Relaxed structures from a DFT study of the reaction O-H* + GaMe3 → O-GaMe2* + CH4 (first ligand exchange) on amorphous SiO2 with 4.1 OH per nm²

They can include metastable forms, forms that only their symmetry keeps from distorting, and reference structures, such as a clean host or a free molecule. Many lattices were held, and may come from another functional. Learned potentials proposed many of the starting structures, and made any amorphous part.

A slab (3 C, 1 Ga, 21 H, 60 O and 29 Si atoms), relaxed in r2SCAN+rVV10 with the first 34 atoms held:
114
Lattice="12.0481 0 0 -0.1842 12.0409 0 0 0 27.5" pbc="T T F"
H 6.495 8.504 6
H 1.397 2.37 6.221
H 5.891 4.253 6.189
H 11.44 11.547 6.235
O 0.269 11.591 6.618
O 0.771 2.226 6.933
O 8.161 3.645 7.092
H 10.633 4.226 7.212
Si 6.606 3.958 7.436
Si 6.571 8.685 7.449
Si 0.771 0.764 7.654
O 7.192 10.182 7.743
H 2.94 4.14 7.884
Si 9.444 3.98 8.027
O 5.941 2.668 8.148
O 7.549 7.546 8.092
O 5.076 8.57 8.086
O 2.237 0.405 8.21
O 6.488 5.182 8.481
O 9.145 0.083 8.704
O 11.695 0.874 8.784
O 9.067 5.368 8.81
O 3.884 10.753 8.875
O 9.703 2.679 8.951
Si 7.654 6.183 8.968
Si 7.948 10.878 9
Si 3.326 0.06 9.347
Si 10.2 1.178 9.301
Si 4.285 9.267 9.312
O 8.806 9.659 9.647
O 2.968 8.441 9.835
O 6.863 11.426 10.101
O 5.329 9.28 10.562
O 2.308 11.819 10.685
Si 3.012 4.298 9.33
O 3.006 5.894 9.464
O 4.472 1.165 9.662
Si 5.363 2.519 9.669
O 4.384 3.752 9.987
O 1.806 3.592 10.155
O 7.322 6.405 10.544
Si 2.844 7.022 10.579
O 6.53 2.635 10.806
O 10.362 1.095 10.9
Si 9.201 9.473 11.214
O 1.405 6.791 11.292
O 10.695 9.977 11.484
O 11.734 3.282 11.559
O 4.129 7.035 11.585
Si 1.303 3.318 11.675
O 8.997 7.958 11.711
Si 7.121 11.498 11.705
O 9.056 3.195 11.755
Si 10.46 2.364 11.911
Si 4.954 8.408 11.912
O 7.989 0.871 12
Si 7.627 2.44 11.986
Si 7.647 7.093 11.963
Si 2.009 0.289 12.138
O 8.186 10.363 12.104
O 1.952 1.92 12.219
O 0.334 11.784 12.355
O 6.403 8.008 12.49
O 1.699 4.576 12.649
O 5.886 11.365 12.745
Si 1.182 6.123 12.764
Si 11.458 10.549 12.789
O 3.979 9.275 12.856
O 7.915 6.095 13.215
O 0.279 9.298 13.32
O 2.763 11.636 13.266
O 10.709 1.819 13.404
O 11.718 6.156 13.364
O 7.174 2.752 13.511
O 1.985 7.169 13.728
O 10.406 11.177 13.871
Si 3.369 10.295 13.958
Si 1.19 8.452 14.369
Si 5.947 11.33 14.396
Si 10.336 0.645 14.452
H 4.391 6.294 14.485
Si 8.237 6.603 14.728
O 9.713 7.265 14.712
H 8.034 10.599 14.716
O 8.758 0.833 14.752
Si 7.461 1.834 14.846
Si 11.194 6.621 14.855
O 2.294 9.507 14.886
O 7.129 10.311 14.896
O 4.569 10.72 14.934
O 6.248 0.776 14.989
H 5.418 4.934 14.977
H 7.117 8.6 15.15
C 4.723 5.698 15.34
O 7.155 7.638 15.366
O 0.155 7.778 15.421
H 3.843 5.175 15.729
O 11.26 0.746 15.77
O 8.23 5.34 15.767
H 7.779 3.717 15.916
O 11.17 5.348 15.851
O 7.577 2.784 16.126
H 11.317 1.581 16.24
H 10.293 5.086 16.159
H 7.711 5.545 16.581
Ga 5.517 6.832 16.74
H 3.955 8.915 16.809
C 4.789 8.531 17.396
H 5.563 9.303 17.428
H 6.921 4.897 18.063
C 6.664 5.961 18.149
H 7.559 6.527 18.43
H 4.441 8.384 18.423
H 6.006 6.012 19.025

A slab (3 C, 1 Ga, 21 H, 60 O and 29 Si atoms), relaxed in r2SCAN+rVV10 with the first 34 atoms held:
114
Lattice="12.0481 0 0 -0.1842 12.0409 0 0 0 27.5" pbc="T T F"
H 6.495 8.504 6
H 1.397 2.37 6.221
H 5.891 4.253 6.189
H 11.44 11.547 6.235
O 0.269 11.591 6.618
O 0.771 2.226 6.933
O 8.161 3.645 7.092
H 10.633 4.226 7.212
Si 6.606 3.958 7.436
Si 6.571 8.685 7.449
Si 0.771 0.764 7.654
O 7.192 10.182 7.743
H 2.94 4.14 7.884
Si 9.444 3.98 8.027
O 5.941 2.668 8.148
O 7.549 7.546 8.092
O 5.076 8.57 8.086
O 2.237 0.405 8.21
O 6.488 5.182 8.481
O 9.145 0.083 8.704
O 11.695 0.874 8.784
O 9.067 5.368 8.81
O 3.884 10.753 8.875
O 9.703 2.679 8.951
Si 7.654 6.183 8.968
Si 7.948 10.878 9
Si 3.326 0.06 9.347
Si 10.2 1.178 9.301
Si 4.285 9.267 9.312
O 8.806 9.659 9.647
O 2.968 8.441 9.835
O 6.863 11.426 10.101
O 5.329 9.28 10.562
O 2.308 11.819 10.685
Si 3.011 4.293 9.332
O 2.995 5.89 9.472
O 4.471 1.165 9.661
Si 5.366 2.517 9.669
O 4.385 3.752 9.989
O 1.807 3.585 10.16
O 7.3 6.425 10.529
Si 2.841 7.023 10.581
O 6.532 2.626 10.805
O 10.364 1.097 10.9
Si 9.198 9.466 11.215
O 1.409 6.802 11.309
O 10.688 9.978 11.498
O 11.732 3.282 11.564
O 4.133 7.031 11.582
Si 1.3 3.314 11.678
O 8.998 7.949 11.701
Si 7.122 11.492 11.707
O 9.049 3.184 11.776
Si 10.457 2.36 11.92
Si 4.966 8.402 11.906
O 7.995 0.859 12
Si 7.62 2.427 11.998
Si 7.656 7.074 11.958
Si 2.007 0.285 12.138
O 8.178 10.349 12.106
O 1.954 1.917 12.226
O 0.332 11.784 12.358
O 6.403 7.985 12.504
O 1.702 4.575 12.651
Si 1.174 6.12 12.773
Si 11.45 10.554 12.8
O 5.89 11.352 12.754
O 3.993 9.252 12.871
O 7.921 6.015 13.138
O 0.291 9.309 13.322
O 2.763 11.621 13.265
O 10.726 1.808 13.405
O 11.715 6.166 13.365
O 7.126 2.721 13.507
H 4.675 5.647 13.694
O 1.989 7.152 13.755
O 10.404 11.184 13.888
Si 3.37 10.284 13.957
Si 1.178 8.444 14.374
Si 5.964 11.305 14.406
Si 10.326 0.657 14.467
H 5.754 4.573 14.611
C 4.905 5.254 14.689
Si 8.315 6.331 14.7
O 9.673 7.246 14.664
H 8.027 10.483 14.671
O 8.755 0.874 14.769
Si 7.437 1.855 14.881
Si 11.161 6.618 14.86
O 2.305 9.483 14.893
O 7.117 10.241 14.895
O 4.573 10.697 14.941
O 6.26 0.741 15.016
H 4.033 4.71 15.059
H 7.169 8.367 15.127
O 7.115 7.397 15.289
O 0.13 7.785 15.419
O 8.406 5.103 15.65
O 11.248 0.759 15.79
O 11.116 5.366 15.87
Ga 5.327 6.716 15.863
H 7.832 3.77 15.955
H 10.183 5.062 15.994
O 7.474 2.827 16.132
H 11.243 1.586 16.279
H 4.442 8.948 16.62
C 4.723 8.027 17.135
H 6.808 5.48 17.407
H 5.159 4.744 17.605
H 3.858 7.655 17.687
H 5.532 8.25 17.833
C 6.069 5.074 18.111
H 6.536 4.188 18.541
H 5.829 5.8 18.886

A slab (3 C, 1 Ga, 21 H, 60 O and 29 Si atoms), relaxed in r2SCAN+rVV10 with the first 34 atoms held:
114
Lattice="12.0481 0 0 -0.1842 12.0409 0 0 0 27.5" pbc="T T F"
H 6.495 8.504 6
H 1.397 2.37 6.221
H 5.891 4.253 6.189
H 11.44 11.547 6.235
O 0.269 11.591 6.618
O 0.771 2.226 6.933
O 8.161 3.645 7.092
H 10.633 4.226 7.212
Si 6.606 3.958 7.436
Si 6.571 8.685 7.449
Si 0.771 0.764 7.654
O 7.192 10.182 7.743
H 2.94 4.14 7.884
Si 9.444 3.98 8.027
O 5.941 2.668 8.148
O 7.549 7.546 8.092
O 5.076 8.57 8.086
O 2.237 0.405 8.21
O 6.488 5.182 8.481
O 9.145 0.083 8.704
O 11.695 0.874 8.784
O 9.067 5.368 8.81
O 3.884 10.753 8.875
O 9.703 2.679 8.951
Si 7.654 6.183 8.968
Si 7.948 10.878 9
Si 3.326 0.06 9.347
Si 10.2 1.178 9.301
Si 4.285 9.267 9.312
O 8.806 9.659 9.647
O 2.968 8.441 9.835
O 6.863 11.426 10.101
O 5.329 9.28 10.562
O 2.308 11.819 10.685
Si 3.009 4.293 9.333
O 2.988 5.89 9.474
O 4.47 1.166 9.661
Si 5.366 2.518 9.67
O 4.384 3.753 9.989
O 1.807 3.583 10.161
O 7.3 6.425 10.529
Si 2.84 7.024 10.583
O 6.532 2.627 10.805
O 10.366 1.098 10.9
Si 9.199 9.466 11.214
O 1.412 6.806 11.318
O 10.691 9.975 11.496
O 11.733 3.283 11.568
O 4.135 7.031 11.579
Si 1.3 3.313 11.68
O 8.998 7.949 11.7
Si 7.123 11.492 11.707
O 9.05 3.184 11.776
Si 10.457 2.36 11.921
Si 4.967 8.402 11.905
O 7.998 0.86 11.995
Si 7.621 2.427 11.997
Si 7.657 7.074 11.957
Si 2.008 0.285 12.139
O 8.179 10.349 12.106
O 1.955 1.917 12.228
O 0.334 11.783 12.357
O 6.404 7.984 12.503
O 1.705 4.575 12.652
Si 1.179 6.12 12.781
Si 11.455 10.55 12.799
O 5.894 11.354 12.757
O 3.994 9.252 12.872
O 7.924 6.015 13.136
O 0.298 9.305 13.318
O 2.765 11.621 13.264
O 10.725 1.805 13.405
O 11.72 6.165 13.373
O 7.127 2.718 13.507
H 4.707 5.65 13.638
O 1.994 7.149 13.764
O 10.411 11.18 13.888
Si 3.371 10.284 13.957
Si 1.181 8.445 14.376
Si 5.965 11.307 14.409
Si 10.325 0.651 14.464
H 5.757 4.568 14.58
C 4.912 5.258 14.638
Si 8.319 6.334 14.699
O 9.676 7.25 14.663
H 8.027 10.492 14.688
O 8.751 0.86 14.757
Si 7.442 1.852 14.879
Si 11.163 6.623 14.866
O 2.306 9.486 14.895
O 7.117 10.243 14.9
O 4.573 10.699 14.942
O 6.259 0.744 15.019
H 4.028 4.723 14.99
H 7.174 8.371 15.127
O 7.118 7.4 15.283
O 0.131 7.792 15.421
O 8.406 5.108 15.652
O 11.239 0.76 15.792
Ga 5.322 6.715 15.824
O 11.116 5.376 15.881
H 7.848 3.766 15.953
H 10.183 5.075 16.007
O 7.498 2.82 16.131
H 11.223 1.585 16.284
H 4.467 8.952 16.606
C 4.693 8.007 17.103
H 6.739 5.456 17.375
H 5.04 4.839 17.613
H 3.791 7.644 17.599
H 5.471 8.181 17.849
C 6.005 5.046 18.081
H 6.418 4.093 18.408
H 5.87 5.724 18.922

A slab (3 C, 1 Ga, 21 H, 60 O and 29 Si atoms), relaxed in r2SCAN+rVV10 with the first 34 atoms held:
114
Lattice="12.0481 0 0 -0.1842 12.0409 0 0 0 27.5" pbc="T T F"
H 6.495 8.504 6
H 1.397 2.37 6.221
H 5.891 4.253 6.189
H 11.44 11.547 6.235
O 0.269 11.591 6.618
O 0.771 2.226 6.933
O 8.161 3.645 7.092
H 10.633 4.226 7.212
Si 6.606 3.958 7.436
Si 6.571 8.685 7.449
Si 0.771 0.764 7.654
O 7.192 10.182 7.743
H 2.94 4.14 7.884
Si 9.444 3.98 8.027
O 5.941 2.668 8.148
O 7.549 7.546 8.092
O 5.076 8.57 8.086
O 2.237 0.405 8.21
O 6.488 5.182 8.481
O 9.145 0.083 8.704
O 11.695 0.874 8.784
O 9.067 5.368 8.81
O 3.884 10.753 8.875
O 9.703 2.679 8.951
Si 7.654 6.183 8.968
Si 7.948 10.878 9
Si 3.326 0.06 9.347
Si 10.2 1.178 9.301
Si 4.285 9.267 9.312
O 8.806 9.659 9.647
O 2.968 8.441 9.835
O 6.863 11.426 10.101
O 5.329 9.28 10.562
O 2.308 11.819 10.685
Si 3.015 4.296 9.331
O 3.004 5.892 9.47
O 4.471 1.166 9.662
Si 5.365 2.518 9.667
O 4.388 3.753 9.988
O 1.813 3.582 10.153
O 7.312 6.409 10.537
Si 2.844 7.023 10.582
O 6.537 2.629 10.797
O 10.366 1.097 10.9
Si 9.196 9.472 11.217
O 1.406 6.793 11.298
O 10.685 9.982 11.505
O 11.741 3.285 11.553
O 4.129 7.037 11.588
Si 1.309 3.312 11.673
O 8.997 7.954 11.703
Si 7.119 11.502 11.706
O 9.06 3.195 11.753
Si 10.465 2.368 11.908
Si 4.961 8.407 11.914
O 7.996 0.871 12.003
Si 7.63 2.441 11.982
Si 7.65 7.085 11.956
Si 2.01 0.281 12.142
O 8.174 10.358 12.106
O 1.953 1.914 12.223
O 0.335 11.779 12.366
O 6.409 8.003 12.489
O 1.713 4.571 12.644
Si 1.186 6.115 12.766
Si 11.445 10.556 12.81
O 5.884 11.381 12.75
O 3.995 9.273 12.868
O 7.915 6.058 13.178
O 2.764 11.624 13.271
O 10.723 1.829 13.4
O 11.726 6.13 13.371
O 0.264 9.305 13.351
O 7.156 2.766 13.494
O 1.985 7.164 13.733
O 10.392 11.201 13.885
Si 3.376 10.288 13.969
Si 1.185 8.444 14.379
Si 5.951 11.349 14.403
Si 10.331 0.675 14.461
Si 8.246 6.533 14.702
O 9.702 7.259 14.661
H 8.035 10.57 14.663
O 8.76 0.9 14.773
Si 11.174 6.608 14.848
Si 7.448 1.885 14.853
O 2.3 9.492 14.894
O 7.131 10.324 14.9
O 4.574 10.728 14.948
O 6.252 0.797 14.995
H 7.101 8.556 15.14
O 7.134 7.59 15.319
O 0.149 7.754 15.424
O 11.261 0.778 15.778
O 8.158 5.4 15.835
H 7.74 3.812 15.948
O 11.088 5.348 15.859
O 7.523 2.859 16.112
H 10.178 5.125 16.116
H 11.325 1.625 16.226
H 4.737 5.957 16.255
H 5.363 4.492 17.03
C 5.279 5.577 17.126
Ga 7.048 6.366 17.162
H 9.198 7.465 17.942
H 4.705 5.811 18.024
C 8.178 7.427 18.331
H 9.035 4.492 18.425
H 7.793 8.449 18.387
H 7.359 3.975 18.779
H 8.706 2.874 19.079
C 8.4 3.919 19.102
H 8.205 7.017 19.342
H 8.497 4.316 20.112

A slab (3 C, 1 Ga, 21 H, 60 O and 29 Si atoms), relaxed in r2SCAN+rVV10 with the first 34 atoms held:
114
Lattice="12.0481 0 0 -0.1842 12.0409 0 0 0 27.5" pbc="T T F"
H 6.495 8.504 6
H 1.397 2.37 6.221
H 5.891 4.253 6.189
H 11.44 11.547 6.235
O 0.269 11.591 6.618
O 0.771 2.226 6.933
O 8.161 3.645 7.092
H 10.633 4.226 7.212
Si 6.606 3.958 7.436
Si 6.571 8.685 7.449
Si 0.771 0.764 7.654
O 7.192 10.182 7.743
H 2.94 4.14 7.884
Si 9.444 3.98 8.027
O 5.941 2.668 8.148
O 7.549 7.546 8.092
O 5.076 8.57 8.086
O 2.237 0.405 8.21
O 6.488 5.182 8.481
O 9.145 0.083 8.704
O 11.695 0.874 8.784
O 9.067 5.368 8.81
O 3.884 10.753 8.875
O 9.703 2.679 8.951
Si 7.654 6.183 8.968
Si 7.948 10.878 9
Si 3.326 0.06 9.347
Si 10.2 1.178 9.301
Si 4.285 9.267 9.312
O 8.806 9.659 9.647
O 2.968 8.441 9.835
O 6.863 11.426 10.101
O 5.329 9.28 10.562
O 2.308 11.819 10.685
Si 3.014 4.296 9.331
O 3.004 5.892 9.463
O 4.473 1.165 9.662
Si 5.366 2.517 9.669
O 4.386 3.751 9.99
O 1.809 3.592 10.16
O 7.318 6.417 10.536
Si 2.851 7.021 10.577
O 6.536 2.627 10.804
O 10.35 1.088 10.903
Si 9.204 9.469 11.212
O 1.41 6.792 11.292
O 10.697 9.981 11.482
O 11.735 3.269 11.558
O 4.136 7.029 11.58
Si 1.303 3.31 11.677
O 9.003 7.956 11.712
Si 7.112 11.486 11.705
O 9.055 3.175 11.779
Si 10.462 2.349 11.924
Si 4.962 8.403 11.912
O 7.961 0.862 12.046
Si 7.619 2.437 11.999
Si 7.654 7.084 11.963
Si 2.019 0.282 12.145
O 8.191 10.363 12.102
O 1.958 1.916 12.224
O 0.343 11.78 12.374
O 6.41 8.003 12.49
O 1.693 4.573 12.654
O 5.872 11.315 12.729
Si 1.182 6.123 12.759
Si 11.438 10.562 12.796
O 3.97 9.258 12.852
O 7.93 6.045 13.166
O 0.247 9.304 13.343
O 2.782 11.631 13.268
O 10.737 1.806 13.411
O 11.718 6.147 13.365
O 7.14 2.775 13.513
O 1.974 7.169 13.734
O 10.362 11.201 13.848
Si 3.38 10.284 13.96
Si 1.185 8.462 14.369
Si 5.966 11.273 14.382
Si 10.329 0.66 14.48
H 8.037 10.413 14.507
Si 8.235 6.47 14.719
O 9.698 7.195 14.729
O 8.776 0.967 14.822
Si 7.404 1.843 14.837
Si 11.196 6.635 14.846
O 6.243 0.736 14.94
O 2.29 9.51 14.885
O 7.151 10.266 14.863
O 4.586 10.68 14.943
H 7.04 8.349 15.159
O 7.108 7.403 15.364
O 0.154 7.782 15.429
O 8.355 5.109 15.618
O 11.263 0.697 15.789
O 11.091 5.374 15.873
H 7.57 3.76 15.959
H 9.244 4.98 15.997
O 7.33 2.809 16.136
H 11.855 5.009 16.326
H 11.064 1.333 16.486
H 10.18 3.001 16.754
H 8.196 11.861 17.362
H 6.701 0.138 17.833
C 9.978 2.888 17.827
C 7.746 0.347 18.08
H 10.696 2.173 18.249
Ga 8.094 2.284 18.15
H 10.187 3.857 18.291
H 7.041 4.545 18.777
H 5.889 3.234 19.081
C 6.941 3.52 19.149
H 7.753 11.949 19.064
H 7.214 3.531 20.208

A slab (3 C, 1 Ga, 21 H, 60 O and 29 Si atoms), relaxed in r2SCAN+rVV10 with the first 34 atoms held:
114
Lattice="12.0481 0 0 -0.1842 12.0409 0 0 0 27.5" pbc="T T F"
H 6.495 8.504 6
H 1.397 2.37 6.221
H 5.891 4.253 6.189
H 11.44 11.547 6.235
O 0.269 11.591 6.618
O 0.771 2.226 6.933
O 8.161 3.645 7.092
H 10.633 4.226 7.212
Si 6.606 3.958 7.436
Si 6.571 8.685 7.449
Si 0.771 0.764 7.654
O 7.192 10.182 7.743
H 2.94 4.14 7.884
Si 9.444 3.98 8.027
O 5.941 2.668 8.148
O 7.549 7.546 8.092
O 5.076 8.57 8.086
O 2.237 0.405 8.21
O 6.488 5.182 8.481
O 9.145 0.083 8.704
O 11.695 0.874 8.784
O 9.067 5.368 8.81
O 3.884 10.753 8.875
O 9.703 2.679 8.951
Si 7.654 6.183 8.968
Si 7.948 10.878 9
Si 3.326 0.06 9.347
Si 10.2 1.178 9.301
Si 4.285 9.267 9.312
O 8.806 9.659 9.647
O 2.968 8.441 9.835
O 6.863 11.426 10.101
O 5.329 9.28 10.562
O 2.308 11.819 10.685
Si 3.016 4.296 9.33
O 3.01 5.893 9.458
O 4.472 1.164 9.661
Si 5.366 2.516 9.669
O 4.387 3.751 9.99
O 1.811 3.593 10.158
O 7.319 6.42 10.535
Si 2.851 7.02 10.573
O 6.534 2.624 10.805
O 10.347 1.087 10.902
Si 9.201 9.473 11.215
O 1.407 6.785 11.28
O 10.688 9.995 11.496
O 11.735 3.269 11.551
O 4.136 7.027 11.577
Si 1.303 3.308 11.673
O 9.003 7.959 11.714
Si 7.107 11.486 11.706
O 9.052 3.177 11.767
Si 10.459 2.353 11.917
Si 4.961 8.402 11.912
Si 7.617 2.438 12
Si 7.655 7.084 11.963
Si 2.016 0.28 12.145
O 7.955 0.861 12.055
O 8.182 10.361 12.104
O 1.958 1.915 12.222
O 0.34 11.783 12.379
O 6.409 7.999 12.492
O 1.693 4.572 12.651
Si 1.179 6.122 12.749
O 5.863 11.308 12.723
Si 11.424 10.578 12.813
O 3.966 9.254 12.852
O 7.938 6.04 13.16
O 2.777 11.625 13.267
O 10.726 1.821 13.408
O 11.714 6.135 13.358
O 0.219 9.313 13.369
O 7.144 2.784 13.514
O 1.963 7.176 13.719
O 10.354 11.233 13.864
Si 3.373 10.277 13.961
Si 1.171 8.459 14.372
Si 5.956 11.271 14.376
Si 10.32 0.697 14.497
H 8.027 10.414 14.498
Si 8.236 6.443 14.718
Si 7.385 1.852 14.842
Si 11.197 6.608 14.846
O 9.698 7.169 14.752
O 6.231 0.737 14.922
O 8.765 0.985 14.853
O 2.282 9.503 14.883
O 7.145 10.272 14.865
O 4.579 10.674 14.942
H 7.027 8.312 15.159
O 7.104 7.367 15.369
O 0.153 7.756 15.429
O 8.361 5.071 15.599
O 11.269 0.827 15.788
H 9.259 4.933 15.949
O 11.104 5.33 15.86
H 7.543 3.749 15.999
O 7.26 2.806 16.144
H 11.891 4.846 16.121
H 10.867 1.057 16.639
H 9.91 2.435 17.634
H 9.407 0.708 17.782
H 6.226 11.982 17.823
H 5.137 1.171 17.866
C 9.336 1.708 18.224
C 6.069 0.845 18.336
Ga 7.424 2.271 18.302
H 6.103 4.471 18.536
H 7.837 4.802 18.666
C 7.048 4.095 18.939
H 9.792 1.665 19.217
H 5.836 0.566 19.368
H 6.964 4.109 20.03

A slab (3 C, 1 Ga, 21 H, 60 O and 29 Si atoms), relaxed in r2SCAN+rVV10 with the first 34 atoms held:
114
Lattice="12.0481 0 0 -0.1842 12.0409 0 0 0 27.5" pbc="T T F"
H 6.495 8.504 6
H 1.397 2.37 6.221
H 5.891 4.253 6.189
H 11.44 11.547 6.235
O 0.269 11.591 6.618
O 0.771 2.226 6.933
O 8.161 3.645 7.092
H 10.633 4.226 7.212
Si 6.606 3.958 7.436
Si 6.571 8.685 7.449
Si 0.771 0.764 7.654
O 7.192 10.182 7.743
H 2.94 4.14 7.884
Si 9.444 3.98 8.027
O 5.941 2.668 8.148
O 7.549 7.546 8.092
O 5.076 8.57 8.086
O 2.237 0.405 8.21
O 6.488 5.182 8.481
O 9.145 0.083 8.704
O 11.695 0.874 8.784
O 9.067 5.368 8.81
O 3.884 10.753 8.875
O 9.703 2.679 8.951
Si 7.654 6.183 8.968
Si 7.948 10.878 9
Si 3.326 0.06 9.347
Si 10.2 1.178 9.301
Si 4.285 9.267 9.312
O 8.806 9.659 9.647
O 2.968 8.441 9.835
O 6.863 11.426 10.101
O 5.329 9.28 10.562
O 2.308 11.819 10.685
Si 3.022 4.296 9.328
O 3.017 5.893 9.453
O 4.471 1.164 9.66
Si 5.365 2.514 9.667
O 4.392 3.752 9.989
O 1.816 3.591 10.153
O 7.32 6.422 10.535
Si 2.855 7.018 10.569
O 6.538 2.612 10.797
O 10.35 1.093 10.903
Si 9.195 9.474 11.217
O 1.408 6.786 11.271
O 11.735 3.283 11.533
O 10.674 10.011 11.514
O 4.138 7.026 11.575
Si 1.305 3.312 11.668
O 9.003 7.96 11.717
Si 7.103 11.489 11.704
O 9.045 3.183 11.756
Si 10.459 2.372 11.903
Si 4.961 8.399 11.912
Si 7.616 2.434 11.995
Si 7.657 7.081 11.965
Si 2.011 0.281 12.145
O 7.963 0.857 12.056
O 8.171 10.356 12.107
O 1.947 1.914 12.216
O 0.334 11.786 12.39
O 6.409 7.994 12.496
O 1.692 4.575 12.643
Si 1.182 6.124 12.74
O 5.854 11.309 12.714
Si 11.408 10.593 12.832
O 3.965 9.252 12.852
O 7.948 6.032 13.154
O 11.717 6.135 13.347
O 2.772 11.623 13.266
O 10.728 1.858 13.401
O 0.187 9.326 13.403
O 7.134 2.781 13.5
O 1.958 7.189 13.706
O 10.335 11.26 13.884
Si 3.368 10.275 13.959
Si 1.161 8.458 14.375
H 7.993 10.338 14.382
Si 5.954 11.258 14.366
Si 10.31 0.742 14.484
H 4.123 2.678 14.493
H 4.715 4.353 14.508
Si 8.249 6.404 14.72
Si 7.358 1.869 14.844
Si 11.206 6.584 14.843
O 9.705 7.146 14.768
O 7.145 10.251 14.836
O 6.243 0.716 14.918
O 8.77 1.047 14.873
O 2.272 9.505 14.882
O 4.575 10.672 14.94
C 4.186 3.593 15.091
H 3.16 3.956 15.229
H 7.013 8.252 15.167
O 7.112 7.312 15.386
O 0.154 7.738 15.434
O 8.395 5.02 15.575
O 11.297 0.977 15.743
O 11.129 5.289 15.835
H 9.304 4.879 15.899
H 7.527 3.724 16.037
H 11.886 4.71 15.959
O 7.139 2.816 16.139
H 11.245 0.396 16.505
Ga 5.009 3.292 16.872
H 4.476 0.769 17.118
H 5.889 5.707 17.264
C 4.629 1.601 17.809
C 5.606 4.865 17.9
H 3.718 1.707 18.41
H 5.436 1.335 18.498
H 6.456 4.615 18.543
H 4.801 5.208 18.56

A slab (3 C, 1 Ga, 21 H, 60 O and 29 Si atoms), relaxed in r2SCAN+rVV10 with the first 34 atoms held:
114
Lattice="12.0481 0 0 -0.1842 12.0409 0 0 0 27.5" pbc="T T F"
H 6.495 8.504 6
H 1.397 2.37 6.221
H 5.891 4.253 6.189
H 11.44 11.547 6.236
O 0.269 11.59 6.618
O 0.771 2.226 6.933
O 8.161 3.645 7.092
H 10.634 4.226 7.212
Si 6.606 3.958 7.436
Si 6.571 8.685 7.449
Si 0.771 0.764 7.654
O 7.192 10.182 7.744
H 2.94 4.14 7.884
Si 9.444 3.98 8.027
O 5.941 2.668 8.148
O 7.549 7.546 8.092
O 5.076 8.57 8.086
O 2.237 0.405 8.21
O 6.488 5.182 8.481
O 9.145 0.083 8.704
O 11.695 0.874 8.784
O 9.067 5.368 8.81
O 3.884 10.753 8.875
O 9.703 2.679 8.951
Si 7.654 6.183 8.968
Si 7.948 10.878 9
Si 3.326 0.06 9.346
Si 10.2 1.178 9.301
Si 4.285 9.267 9.312
O 8.806 9.659 9.647
O 2.968 8.441 9.835
O 6.863 11.426 10.101
O 5.329 9.28 10.562
O 2.308 11.819 10.685
Si 3.013 4.296 9.331
O 3.004 5.892 9.463
O 4.473 1.165 9.662
Si 5.365 2.517 9.669
O 4.385 3.751 9.99
O 1.808 3.592 10.159
O 7.318 6.418 10.535
Si 2.851 7.021 10.577
O 6.535 2.628 10.806
O 10.35 1.087 10.902
Si 9.204 9.469 11.212
O 1.41 6.791 11.292
O 10.696 9.981 11.481
O 11.734 3.269 11.558
O 4.137 7.029 11.579
Si 1.303 3.31 11.676
O 9.003 7.956 11.712
Si 7.112 11.486 11.705
O 9.055 3.175 11.778
Si 10.462 2.348 11.924
Si 4.962 8.403 11.913
O 7.961 0.861 12.045
Si 7.619 2.437 12
Si 7.654 7.083 11.963
Si 2.018 0.282 12.144
O 8.19 10.362 12.102
O 1.958 1.916 12.223
O 0.343 11.78 12.372
O 6.411 8.003 12.49
O 1.693 4.572 12.653
O 5.872 11.316 12.73
Si 1.183 6.123 12.759
Si 11.44 10.561 12.795
O 3.97 9.259 12.852
O 7.93 6.043 13.165
O 0.249 9.302 13.34
O 2.781 11.63 13.268
O 10.736 1.805 13.411
O 11.718 6.147 13.364
O 7.143 2.773 13.516
O 1.974 7.167 13.735
O 10.366 11.199 13.85
Si 3.38 10.284 13.96
Si 1.186 8.462 14.368
Si 5.966 11.273 14.383
Si 10.331 0.658 14.481
H 8.039 10.418 14.52
Si 8.235 6.469 14.717
O 9.698 7.195 14.727
O 8.777 0.959 14.823
Si 7.408 1.84 14.839
Si 11.196 6.635 14.846
O 6.245 0.736 14.943
O 2.29 9.509 14.884
O 7.149 10.264 14.864
O 4.585 10.681 14.943
H 7.039 8.347 15.156
O 7.108 7.401 15.363
O 0.154 7.783 15.428
O 8.358 5.109 15.616
O 11.265 0.7 15.789
O 11.095 5.373 15.872
H 7.578 3.757 15.958
H 9.246 4.983 15.999
O 7.344 2.806 16.138
H 11.855 5.035 16.351
H 11.058 1.327 16.492
H 10.196 3.009 16.787
H 8.184 11.872 17.378
H 6.693 0.153 17.861
C 9.987 2.884 17.858
C 7.74 0.36 18.1
Ga 8.095 2.296 18.164
H 10.695 2.156 18.274
H 10.204 3.845 18.335
H 7.036 4.567 18.729
H 5.881 3.262 19.048
C 6.932 3.552 19.124
H 7.754 11.961 19.083
H 7.19 3.589 20.187
